Relaxed crystal structures

KCdP (P63/mmc), relaxed in r2SCAN+rVV10:
{"group": "P6_3/mmc", "cell": {"a": 4.384, "c": 9.755}, "sites": [["K", "2a", 0, 0, 0], ["Cd", "2d", "1/3", "2/3", 0.75], ["P", "2c", "1/3", "2/3", 0.25]]}

Cd3P2 (Pn-3m), relaxed in r2SCAN+rVV10:
{"group": "Pn-3m", "origin": 2, "cell": {"a": 6.166}, "sites": [["Cd", "6d", 0.25, 0.75, 0.75], ["P", "4b", 0, 0, 0]]}

Cd3P2 (P42/nmc), relaxed in r2SCAN+rVV10:
{"group": "P4_2/nmc", "origin": 1, "cell": {"a": 4.409, "c": 12.039}, "sites": [["Cd", "2a", 0, 0, 0], ["Cd", "4c", 0, 0, 0.2781], ["P", "4d", 0, 0.5, 0.1196]]}

CsCdP (P213), relaxed in r2SCAN+rVV10:
{"group": "P2_13", "cell": {"a": 7.174}, "sites": [["Cs", "4a", 0.1109, 0.1109, 0.1109], ["Cd", "4a", 0.3911, 0.3911, 0.3911], ["P", "4a", 0.8257, 0.8257, 0.8257]]}

Cs3HgCd2P3 (Pmmn), relaxed in r2SCAN+rVV10:
{"group": "Pmmn", "origin": 2, "cell": {"a": 13.602, "b": 4.53, "c": 8.506}, "sites": [["Cs", "4f", 0.0848, 0.25, 0.6448], ["Cs", "2b", 0.25, 0.75, 0.3521], ["Hg", "2a", 0.25, 0.25, 0.0003], ["Cd", "4f", 0.5827, 0.25, -0.0009], ["P", "4f", 0.0818, 0.25, 0.1804], ["P", "2b", 0.25, 0.75, 0.8207]]}

CsAgCd2P2 (C2/m), relaxed in r2SCAN+rVV10:
{"group": "C2/m", "cell": {"a": 15.9, "b": 4.398, "c": 9.682, "beta": 113.74}, "sites": [["Cs", "4i", 0.3554, 0, 0.9354], ["Ag", "4i", 0.8997, 0, 0.3394], ["Cd", "4i", 0.4695, 0, 0.635], ["Cd", "4i", 0.8223, 0, 0.5662], ["P", "4i", 0.987, 0, 0.7854], ["P", "4i", 0.3189, 0, 0.3626]]}

CsAuCd2P2 (C2/m), relaxed in r2SCAN+rVV10:
{"group": "C2/m", "cell": {"a": 16.53, "b": 4.445, "c": 9.973, "beta": 117.19}, "sites": [["Cs", "4i", 0.3725, 0, 0.979], ["Cd", "4i", 0.9033, 0, 0.351], ["Cd", "4i", 0.4022, 0, 0.5849], ["Au", "4i", 0.8092, 0, 0.6616], ["P", "4i", 0.9685, 0, 0.7335], ["P", "4i", 0.3173, 0, 0.2903]]}

CsCd2TlP2 (P4/nmm), relaxed in r2SCAN+rVV10:
{"group": "P4/nmm", "origin": 2, "cell": {"a": 4.485, "c": 15.965}, "sites": [["Cs", "2c", 0.25, 0.25, 0.9225], ["Tl", "2c", 0.25, 0.25, 0.4377], ["Cd", "4f", 0.75, 0.25, 0.2685], ["P", "2c", 0.25, 0.25, 0.1718], ["P", "2c", 0.25, 0.25, 0.636]]}
